Relaxed surfaces of AlFe7P8O32 (P1)

Miller indices refer to the conventional cell with roughly a = 8.7 Å, b = 9.3 Å, c = 9.4 Å, alpha = 90.0°, beta = 90.0°, gamma = 90.0°. A slab's termination, or an adsorbate's site, needn't be the most stable one. Unless it was free, the lattice is the bulk crystal's, which may come from another functional.

A (100) slab (2 Al, 14 Fe, 64 O and 16 P atoms, net moment 10 μB), relaxed in r2SCAN+U with the first 51 atoms held:
96
Lattice="9.2295 0 0 -0.0164 9.5021 0 0 0 31.9427" pbc="T T F"
O 1.43 5.738 11.45
O 7.836 1.05 11.809
O 6.073 5.756 11.815
O 5.012 1.87 12.592
P 3.493 1.677 12.682
P 1.084 6.421 12.775
O 8.81 6.711 12.812
O 2.815 3.039 12.881
O 1.845 7.747 12.895
Fe 6.562 0.994 13.17
Fe 7.263 5.761 13.245
O 7.744 4.008 13.644
O 6.087 8.748 13.644
O 3.158 0.792 13.895
O 1.471 5.516 13.959
Fe 1.951 3.76 14.382
Fe 2.651 8.561 14.374
O 7.34 1.783 14.688
O 6.434 6.533 14.74
O 0.39 2.817 14.812
P 8.112 3.101 14.832
O 4.191 7.62 14.851
P 5.702 7.876 14.854
O 3.135 3.722 15.82
O 1.44 8.618 15.786
O 7.747 3.79 16.149
O 6.082 8.581 16.156
P 1.113 7.977 17.136
O 5.026 2.863 17.203
P 3.514 3.112 17.17
O 8.837 7.699 17.205
O 1.862 6.649 17.283
O 2.779 1.786 17.379
Fe 6.58 3.825 17.604
Fe 7.257 8.605 17.597
O 7.71 0.865 18.018
O 6.083 5.577 18.026
O 3.124 4.064 18.313
O 1.524 8.916 18.279
Al 1.947 1.048 18.729
Fe 2.649 5.806 18.755
O 0.48 1.914 19.111
O 7.51 3.107 19.071
O 6.444 7.81 19.089
P 8.193 1.738 19.19
P 5.703 6.473 19.22
O 4.195 6.743 19.216
O 2.997 1.048 20.114
O 1.433 5.764 20.167
O 7.839 1.076 20.525
O 6.077 5.782 20.531
O 1.53 9.192 7.274
O 4.76 3.25 8.023
O 8.806 7.798 8.275
P 1.07 8.315 8.341
O 1.943 7.107 8.683
O 2.615 4.452 8.833
O 2.751 1.96 8.925
P 3.552 3.252 8.994
O 7.72 1.008 9.347
O 6.159 5.662 9.325
Fe 5.963 3.802 9.421
Fe 7.987 8.677 9.658
O 0.914 9.12 9.77
Fe 2.597 5.966 9.96
Al 1.787 1.15 10.131
O 4.31 3.461 10.353
P 8.153 1.888 10.542
O 0.422 2.176 10.543
O 7.386 3.197 10.478
P 5.735 6.527 10.525
O 4.232 6.789 10.492
O 6.528 7.851 10.479
O 2.925 0.983 11.443
P 3.526 1.751 21.371
O 5.054 1.76 21.371
P 1.014 6.51 21.446
O 3.043 3.203 21.491
O 8.724 6.592 21.54
O 1.549 7.946 21.514
O 9.193 3.429 21.684
O 4.568 8.131 21.698
Fe 6.679 1.05 21.985
Fe 7.122 5.797 22.074
Fe 1.641 3.86 22.529
O 2.953 0.994 22.589
O 1.632 5.739 22.637
Fe 2.924 8.619 22.568
P 8.503 3.259 23.076
P 5.294 8.016 23.076
O 7.748 1.951 23.234
O 6.342 9.132 23.154
O 7.495 4.4 23.253
O 6.005 6.689 23.283
O 0.506 3.344 24.008
O 4.096 8.182 24.042

A (10-1) slab (2 Al, 14 Fe, 64 O and 16 P atoms, net moment 10 μB), relaxed in r2SCAN+U with the first 36 atoms held:
96
Lattice="9.2295 0 0 -0.0131 12.9135 0 0 0 27.8724" pbc="T T F"
Fe 7.254 11.833 11.847
P 1.109 11.058 11.931
O 7.741 5.772 12.033
O 2.812 4.542 12.124
O 1.521 12.522 12.14
O 8.834 10.899 12.169
O 2.99 2.053 12.391
O 7.833 2.351 12.675
O 5.008 3.485 12.7
Fe 1.948 6.088 12.745
P 3.49 3.403 12.896
O 1.859 10.177 12.935
P 8.109 5.905 13.522
O 6.441 12.253 13.484
Fe 6.559 3.229 13.717
O 0.387 5.683 13.699
O 3.131 7.03 13.831
O 7.743 7.302 14.028
O 6.08 9.888 14.207
O 7.337 4.835 14.305
O 4.192 11.551 14.298
O 3.155 3.569 14.389
P 5.7 11.355 14.483
Fe 2.646 10.548 14.591
Fe 6.577 8.31 15.078
O 6.1 2.259 15.247
P 3.51 7.491 15.239
O 1.858 1.014 15.37
O 5.023 7.329 15.432
O 3.12 8.965 15.44
O 1.43 11.471 15.66
Fe 2.664 2.614 15.912
O 6.073 11.73 15.918
O 8.823 0.194 16.008
P 1.084 12.869 16.176
O 2.776 6.654 16.289
O 6.096 4.268 7.79
O 2.706 2.764 7.948
O 4.167 5.803 8.168
O 6.535 6.816 8.332
P 5.676 5.601 8.463
O 4.967 1.612 8.656
Fe 2.874 4.564 8.682
P 3.562 2.07 9.032
O 1.922 8 9.009
O 1.441 5.517 9.326
O 4.576 9.499 9.322
Fe 5.944 3.192 9.374
O 8.868 7.175 9.715
O 2.785 1.032 9.828
P 1.127 6.958 9.797
O 3.921 3.372 9.899
O 5.87 5.201 10
Fe 2.826 9.258 10.128
O 7.544 2.846 10.219
Fe 7.172 6.699 10.397
O 1.528 10.593 10.524
P 5.308 9.427 10.691
O 6.317 8.289 10.851
O 7.712 0.495 10.974
O 6.02 10.754 10.966
O 0.478 2.018 11.076
P 8.195 1.922 11.25
O 1.628 7.158 11.256
Al 1.937 1.121 11.38
O 4.086 9.175 11.616
P 5.749 2.395 16.738
O 7.529 8.414 16.718
O 4.261 2.728 16.87
O 1.21 3.633 16.885
O 8.061 5.98 17.038
Fe 7.297 12.626 17.082
O 6.635 3.517 17.309
Fe 8.369 4.157 17.324
O 6.054 1.09 17.438
P 8.296 7.37 17.612
O 2.656 10.265 17.648
O 1.537 0.028 17.657
O 0.552 7.679 17.652
Al 2.13 6.934 17.897
O 8.007 10.768 17.864
O 5.003 9.471 18.265
P 1.512 3.906 18.488
O 2.039 5.354 18.59
Fe 6.803 9.343 18.661
P 3.53 9.528 18.697
O 0.003 3.968 18.942
O 3.048 8.08 18.863
Fe 2.018 11.58 18.892
O 7.639 7.645 18.974
O 7.796 12.85 19.034
O 2.344 2.856 19.067
P 8.209 11.418 19.31
O 0.418 11.265 19.804
O 3.305 10.462 19.907
O 7.262 10.521 20.13

A (10-2) slab (3 Al, 21 Fe, 96 O and 24 P atoms, net moment 15 μB), relaxed in r2SCAN+U with the first 52 atoms held:
144
Lattice="9.2295 0 0 -0.0098 19.879 0 0 0 26.9845" pbc="T T F"
O 7.507 9.922 11.236
O 6.444 19.854 11.286
O 1.862 17.712 11.437
O 2.776 7.804 11.582
O 6.1 3.308 12.013
O 7.744 13.252 12.004
O 0.477 9.384 12.302
O 4.195 19.453 12.284
O 1.858 2.169 12.531
Fe 2.664 3.858 12.528
P 8.19 9.369 12.494
O 2.815 12.117 12.487
P 5.703 19.327 12.522
Fe 1.951 13.781 12.576
O 7.706 7.921 12.696
O 6.083 17.849 12.734
Al 1.943 8.633 12.878
Fe 2.649 18.598 12.884
O 1.454 5.123 13.158
O 3.135 15.023 13.301
O 8.823 1.599 13.4
P 5.715 3.949 13.36
O 6.095 5.43 13.368
O 5.012 11.302 13.373
P 8.112 13.859 13.37
O 7.747 15.344 13.399
O 2.993 9.847 13.543
P 1.097 1.427 13.636
O 4.204 3.824 13.583
P 3.493 11.288 13.586
O 0.39 13.705 13.61
O 1.433 19.816 13.599
O 7.836 10.221 13.716
O 6.086 0.266 13.759
Fe 7.271 6.706 14.039
O 1.538 7.453 14.094
Fe 6.58 16.637 14.068
O 3.124 17.373 14.199
Fe 7.276 1.522 14.441
P 1.126 5.999 14.369
Fe 6.562 11.389 14.419
O 6.448 3.204 14.483
O 7.34 13.098 14.457
P 3.514 15.914 14.484
O 8.851 5.925 14.645
O 5.026 15.822 14.719
O 3.158 11.927 14.945
O 1.484 2.03 15
O 7.51 17.578 15.403
O 6.457 7.631 15.453
O 1.876 5.489 15.603
O 2.779 15.46 15.748
O 0.419 1.643 8.044
O 4.259 11.63 8.047
O 2.491 4.211 8.336
O 9.071 5.803 8.305
O 4.83 15.787 8.265
O 2.18 14.133 8.448
O 7.498 0.412 8.647
O 6.338 10.284 8.632
P 8.428 1.581 8.997
P 5.477 11.503 8.992
O 6.341 12.756 9.048
O 7.624 2.868 9.086
Fe 3.077 15.684 9.08
O 1.697 16.942 9.055
Fe 1.574 5.678 9.188
O 2.973 6.917 9.242
O 9.007 13.855 9.232
O 4.81 3.666 9.26
Al 1.504 1.121 9.394
P 3.31 3.542 9.433
O 7.849 7.729 9.379
O 6.002 17.706 9.395
Fe 3.045 11.13 9.47
P 1.241 13.588 9.527
O 1.921 19.344 9.547
O 2.936 2.064 9.589
P 8.361 6.304 9.589
O 2.706 9.332 9.614
P 5.485 16.282 9.583
O 1.466 12.086 9.727
Fe 6.555 8.943 9.927
Fe 7.316 18.911 9.906
P 1.295 18.033 10.049
O 7.156 5.473 10.059
O 6.65 15.435 10.105
O 8.998 18.113 10.13
Fe 6.435 3.774 10.197
P 3.353 8.058 10.185
Fe 7.407 13.75 10.203
O 9.197 1.309 10.334
O 4.877 8.168 10.275
O 4.758 11.278 10.362
O 4.27 16.182 10.544
O 0.305 6.202 10.6
O 2.857 4.321 10.716
O 1.657 14.358 10.82
O 7.499 0.907 16.199
O 6.38 10.857 16.217
O 8.886 9.001 16.392
O 4.987 18.736 16.432
O 0.158 13.835 16.545
O 4.46 3.944 16.606
O 0.364 17 16.691
Fe 1.844 1.502 16.79
O 4.387 7.13 16.765
P 5.911 7.23 16.832
O 2.007 9.819 16.835
Fe 2.796 11.482 16.758
P 8.072 17.155 16.769
O 2.707 19.756 16.803
Fe 2.706 6.355 17.045
Al 1.935 16.291 17.047
O 6.564 5.899 17.239
O 7.373 15.847 17.176
O 6.075 13.125 17.291
O 7.753 3.132 17.357
P 0.857 8.959 17.371
Fe 7.686 14.055 17.432
P 3.761 18.807 17.383
P 7.98 1.625 17.504
Fe 6.177 4.119 17.485
P 5.87 11.622 17.491
O 1.409 7.556 17.606
O 3.07 17.47 17.626
O 0.225 1.34 17.725
O 4.402 11.32 17.708
Fe 7.666 9.56 17.822
O 7.699 18.206 17.819
Fe 6.213 19.358 17.834
O 6.312 8.272 17.877
O 1.807 12.525 17.943
P 0.889 13.739 17.923
O 2.872 2.511 17.97
P 3.741 3.761 17.983
O 1.697 15.008 18.209
O 2.872 4.984 18.308
O 7.077 1.023 18.581
O 6.772 11.072 18.593
O 0.184 9.488 18.663
O 4.459 19.302 18.675
O 4.963 3.673 18.928
O 8.906 13.638 18.88

A (001) slab (2 Al, 14 Fe, 64 O and 16 P atoms, net moment 10 μB), relaxed in r2SCAN+U with the first 48 atoms held:
96
Lattice="8.7163 0 0 0.0035 9.2295 0 0 0 31.753" pbc="T T F"
O 4.531 1.466 11.794
O 8.6 6.076 11.842
O 2.023 1.426 12.024
O 2.39 6.069 12.04
Fe 3.82 7.258 12.041
Fe 0.612 2.642 12.069
P 3.35 1.08 12.703
P 1.08 5.696 12.735
O 5.317 6.429 12.808
O 7.858 1.856 12.916
O 1.076 4.188 13.005
O 3.391 8.805 12.992
O 5.43 4.185 13.895
O 3.474 1.841 14.028
O 7.786 8.831 13.967
O 0.953 6.437 14.073
P 7.716 1.106 14.245
P 5.435 5.696 14.151
Fe 4.956 2.646 14.838
O 6.368 1.435 14.89
O 6.739 6.076 14.852
Fe 8.181 7.251 14.872
O 4.228 6.082 15.027
O 0.145 1.518 15.181
O 4.482 3.137 16.572
O 8.607 7.687 16.632
Al 0.6 1.923 16.813
O 1.985 2.973 16.809
Fe 3.759 6.541 16.777
O 2.398 7.816 16.837
P 3.272 3.472 17.46
P 1.066 8.17 17.502
O 7.969 2.756 17.555
O 5.279 7.319 17.56
O 0.984 0.456 17.678
O 3.183 4.991 17.654
O 5.405 0.369 18.595
O 7.797 5.003 18.633
O 3.475 2.794 18.822
P 7.764 3.491 18.882
O 0.95 7.487 18.871
P 5.428 8.09 18.878
Fe 4.978 1.929 19.539
O 6.416 3.113 19.496
Fe 8.201 6.557 19.594
O 6.747 7.724 19.563
O 0.193 3.1 19.83
O 4.242 7.723 19.788
O 2.121 7.886 7.427
O 1.962 3.077 7.878
O 7.777 2.758 8.158
O 4.493 2.866 8.165
O 5.15 7.497 8.153
O 8.324 7.661 8.184
O 3.273 5.103 8.404
P 0.994 8.203 8.426
Fe 3.334 6.922 8.541
Al 0.687 2.155 8.561
P 3.227 3.584 8.613
O 0.979 0.488 8.69
O 7.817 5.032 9.243
O 5.563 0.477 9.348
P 7.587 3.56 9.46
P 5.484 8.206 9.474
O 1.444 7.423 9.721
Fe 4.854 2.136 10.021
Fe 8.247 6.689 10.03
O 3.144 3.213 10.112
O 0.18 2.93 10.203
O 4.131 7.805 10.249
O 6.379 3.261 10.303
O 6.624 7.632 10.301
O 4.692 1.495 21.36
O 2.189 1.633 21.352
O 8.464 6.094 21.409
O 2.241 6.27 21.353
Fe 3.863 7.237 21.631
Fe 0.589 2.622 21.661
O 7.337 1.982 21.984
O 5.825 6.627 21.984
P 3.359 1.14 22.177
P 1.099 5.753 22.205
O 1.161 4.253 22.402
O 3.325 8.869 22.385
O 5.521 4.29 22.947
Fe 5.514 2.462 23.042
O 7.666 8.9 23.012
Fe 7.66 7.072 23.081
P 7.774 1.173 23.276
P 5.386 5.784 23.251
O 3.957 6.225 23.443
O 0.48 1.637 23.471
O 3.698 1.902 23.461
O 0.765 6.51 23.494
O 6.685 1.596 24.283
O 6.463 6.188 24.279
